Relaxed structures from a DFT study of these cases:
- La on Al's site paired with interstitial Al in Al2La (Fd-3m)
- interstitial La in Al2La (Fd-3m)
- Al vacancy in Al2La (Fd-3m)
- La vacancy in Al2La (Fd-3m)
- Al on La's site in Al2La (Fd-3m)
- La on Al's site in Al2La (Fd-3m)

They can include metastable forms and reference structures, such as a clean host or a free molecule. Learned potentials proposed many of the starting structures, and made any amorphous part.

A periodic cell (Al65La31), relaxed in r2SCAN:
96
Lattice="8.1341 8.1341 8.1341 -8.1341 8.1341 8.1341 8.1341 -8.1341 8.1341" pbc="T T T"
Al 3.03 1.05 3.03
Al 0.978 3.011 3.031
La 0.01 0.016 4.038
La 4.061 -4.057 4.061
Al 4.449 3.684 4.448
Al 3.052 -0.995 5.066
Al 5.09 1.009 5.09
Al -1.019 3.056 5.077
Al 0.977 5.103 5.122
La 2.087 2.117 6.017
La 6.109 -2.039 6.109
Al 5.081 -5.081 7.112
Al 3.051 -3.035 7.108
Al 1.031 -0.983 7.091
Al -0.998 1.041 7.093
Al 7.136 0.998 7.136
Al 5.09 3.044 7.125
Al -3.054 3.053 7.112
Al 3.03 5.104 7.083
La 4.077 0.013 8.12
La 0.01 4.095 8.118
La 8.12 4.056 8.12
La 8.156 -4.078 8.156
Al 9.118 -7.136 9.118
Al 5.092 -3.045 9.149
Al 1.032 1.043 9.117
Al 3.052 3.067 9.129
Al -3.063 5.095 9.148
Al 5.066 5.082 9.129
Al 7.091 7.102 9.117
Al 7.161 -1.043 9.177
Al 9.177 0.973 9.177
Al -1.043 7.151 9.165
La 2.055 -2.011 10.145
La -2.023 2.063 10.148
La 10.145 6.079 10.145
La 6.109 2.025 10.172
La 2.011 6.123 10.189
La 10.356 -2.222 10.356
Al 7.134 -3.056 11.19
Al 5.092 -1.015 11.179
Al 3.051 1.025 11.169
Al 11.19 1 11.19
Al 9.149 3.042 11.179
Al 1.014 3.062 11.172
Al -1.026 5.099 11.185
Al 7.108 5.083 11.169
Al -3.068 7.139 11.186
Al 5.071 7.119 11.172
Al 3.035 9.159 11.185
La 8.156 -0.022 12.211
La 4.061 4.073 12.191
La -0.014 8.147 12.211
Al 3.038 -1.015 13.206
Al 5.081 1.022 13.214
Al 13.212 1.018 13.212
Al -1.022 3.054 13.215
Al 7.112 3.053 13.214
Al 1.015 5.089 13.226
Al 9.148 5.095 13.205
Al 3.045 7.119 13.226
Al 5.08 9.156 13.215
Al -1.009 11.178 13.224
Al 11.165 -0.978 13.257
La 14.151 -2.088 14.151
La 6.071 -2.014 14.246
La 2.014 2.022 14.205
La 10.148 2.063 14.246
La 6.111 6.12 14.205
La 2.038 10.159 14.243
Al 15.227 0.998 15.227
Al 5.078 3.056 15.249
Al 3.035 13.217 15.243
Al 9.118 -0.984 15.27
Al 7.093 1.041 15.27
Al 3.056 5.078 15.268
Al 1.043 7.091 15.295
La 4.039 0.016 16.278
La 12.173 -0.01 16.252
La 8.118 4.095 16.278
La 4.077 8.112 16.29
Al 3.031 3.011 17.246
Al 5.122 5.103 17.246
Al 9.117 1.043 17.3
Al 11.172 3.062 17.282
Al 7.136 7.15 17.252
Al 3.045 11.176 17.283
La 14.205 2.022 18.282
La 6.017 2.117 18.355
Al 9.129 3.067 19.32
Al 7.083 5.104 19.298
Al 5.122 7.156 19.299
La 12.191 4.073 20.329
La 8.118 8.124 20.307
Al 9.129 5.082 21.334
Al 9.117 7.102 23.359

A periodic cell (Al63La33), relaxed in r2SCAN:
96
Lattice="8.1341 8.1341 8.1341 -8.1341 8.1341 8.1341 8.1341 -8.1341 8.1341" pbc="T T T"
La 1.015 1.016 1.015
Al 3.176 1.026 3.175
Al 1.026 3.176 3.175
La 4.143 4.143 4.142
Al 3.072 -1.041 5.116
Al 5.107 1.011 5.106
Al -1.041 3.072 5.116
Al 1.01 5.107 5.106
La 6.026 6.026 6.025
La 6.124 -2.04 6.123
La 2.026 2.026 6.086
La -2.041 6.125 6.123
Al 3.052 -3.05 7.114
Al 1.02 -1.021 7.129
Al -1.021 1.02 7.129
Al 7.13 1.022 7.129
Al 5.084 3.028 7.139
Al -3.05 3.052 7.114
Al 3.028 5.084 7.139
Al 1.022 7.13 7.129
La 8.099 -3.987 8.098
La 4.062 0.001 8.134
La 0.001 4.062 8.134
La 8.142 4.082 8.141
La -3.987 8.099 8.098
La 4.082 8.142 8.141
Al 5.068 -3.034 9.15
Al 9.151 1.017 9.15
Al 3.038 3.038 9.146
Al -3.034 5.068 9.15
Al 6.991 6.991 9.143
Al 1.017 9.151 9.15
Al 7.113 -1.004 9.153
Al 1.017 1.017 9.15
Al 5.06 5.061 9.157
Al -1.005 7.114 9.153
La 2.033 -2.028 10.166
La 10.16 -2.047 10.159
La -2.028 2.033 10.166
La 6.106 2.033 10.166
La 10.203 6.021 10.202
La 2.032 6.106 10.166
La -2.048 10.16 10.159
La 6.02 10.203 10.202
Al 7.093 -3.017 11.205
Al 5.084 -1.018 11.185
Al 3.055 1.013 11.171
Al 11.172 1.013 11.171
Al 9.147 3.039 11.188
Al 1.013 3.055 11.171
Al -1.019 5.084 11.185
Al 7.095 5.05 11.209
Al -3.017 7.093 11.205
Al 5.05 7.096 11.209
Al 3.038 9.148 11.188
Al 1.012 11.173 11.171
La 0.008 0.008 12.215
La 8.135 0.001 12.195
La 4.043 4.043 12.208
La 12.177 4.075 12.176
La 0.001 8.136 12.195
La 4.075 12.177 12.176
La 8.099 8.099 12.28
Al 3.076 -1.039 13.183
Al 11.162 -0.994 13.217
Al 5.1 1.017 13.201
Al 13.195 1.024 13.194
Al -1.039 3.076 13.183
Al 7.115 3.052 13.217
Al 1.017 5.1 13.201
Al 9.151 5.068 13.233
Al 3.052 7.116 13.217
Al 5.068 9.151 13.233
Al -0.994 11.162 13.217
Al 1.024 13.195 13.194
La 10.166 2.033 14.239
La 2.069 2.069 14.154
La 6.124 6.125 14.227
La 2.033 10.167 14.239
Al 15.125 1.01 15.124
Al 1.01 15.126 15.125
Al 7.129 1.021 15.246
Al 5.117 3.072 15.226
Al 13.184 3.076 15.229
Al 3.072 5.117 15.226
Al 1.02 7.13 15.246
Al 3.076 13.185 15.229
La 8.135 4.062 16.269
La 4.062 8.136 16.269
Al 11.172 3.055 17.281
Al 3.176 3.176 17.294
Al 5.107 5.107 17.278
Al 7.13 7.13 17.289
Al 3.055 11.173 17.281
Al 7.14 5.084 19.295
Al 5.084 7.14 19.295

A periodic cell (Al64La33), relaxed in r2SCAN:
97
Lattice="8.1341 8.1341 8.1341 -8.1341 8.1341 8.1341 8.1341 -8.1341 8.1341" pbc="T T T"
La 1.088 1.05 1.087
Al 3.218 0.386 3.216
Al 0.422 3.179 3.216
Al 0.971 5.111 5.147
Al 3.085 -1.19 5.234
Al -1.153 3.048 5.234
La 2.081 2.042 5.926
La -2.072 6.122 6.157
Al 1.011 7.112 7.147
Al 5.116 2.988 7.194
Al 3.027 5.077 7.193
La 4.069 -0.032 8.129
La 0.006 4.031 8.129
La -3.981 8.064 8.101
La 4.073 8.132 8.167
Al 1.038 1.001 9.111
Al 3.048 3.01 9.121
Al 5.047 -3.057 9.156
Al 7.128 -1.038 9.165
Al -3.019 5.01 9.156
Al 5.082 5.045 9.175
Al 7.022 6.985 9.175
Al -1 7.09 9.165
Al 0.979 9.135 9.171
La 6.126 1.998 10.167
La 10.191 5.876 10.189
La 2.035 6.088 10.167
La -2.206 10.177 10.213
La 5.913 10.151 10.187
Al -5.326 10.907 10.94
Al 3.069 0.993 11.133
Al 1.03 3.031 11.133
Al 6.981 -2.937 11.218
Al 5.059 -1.016 11.18
Al 9.165 2.963 11.201
Al -0.978 5.021 11.18
Al 7.108 5.017 11.217
Al -2.899 6.944 11.218
Al 5.055 7.071 11.217
Al 3.001 9.127 11.201
Al 0.988 11.144 11.18
La 0.035 -0.003 12.205
La 8.14 -0.041 12.201
La 4.063 4.025 12.187
La -0.003 8.102 12.201
La 4.055 12.159 12.195
La 8.101 8.063 12.287
La -3.703 12.526 12.563
Al 3.085 -1.063 13.187
Al 11.161 -0.977 13.247
Al 5.115 0.986 13.18
Al -1.026 3.048 13.187
Al 7.157 3.01 13.191
Al 9.159 5.01 13.248
Al 1.024 5.077 13.18
Al 3.048 7.118 13.191
Al 5.047 9.121 13.247
Al -0.938 11.122 13.248
Al 1.043 13.179 13.214
Al -2.985 9.067 13.281
La 2.054 2.017 14.046
La 6.161 6.123 14.193
La 10.17 1.997 14.258
La -1.974 6.025 14.292
La 2.035 10.132 14.258
La -2.011 14.219 14.256
Al 5.235 3.049 15.113
Al 3.086 5.197 15.113
Al 13.189 3.048 15.24
Al 3.085 13.151 15.241
Al 1.043 15.12 15.154
Al 7.133 0.995 15.26
Al 11.182 5.021 15.289
Al 1.033 7.096 15.26
Al 9.167 7.09 15.266
Al -0.985 9.108 15.282
Al 7.128 9.13 15.266
Al 5.058 11.144 15.289
La -0.032 4.116 16.234
La 8.131 4.031 16.272
La 4.069 8.093 16.272
La 0.036 12.17 16.302
Al 3.217 3.179 16.689
Al 5.149 5.111 17.236
Al 11.136 3.031 17.297
Al 7.149 7.112 17.277
Al 1.039 9.075 17.305
Al 3.069 11.097 17.297
La 2.081 5.891 18.347
La 10.169 6.088 18.302
La 6.126 10.132 18.302
Al 7.195 5.077 19.293
Al 5.115 7.157 19.293
Al 3.048 9.085 19.314
La 4.062 12.153 20.328
Al 5.082 9.139 21.348
Al 7.023 9.14 23.288
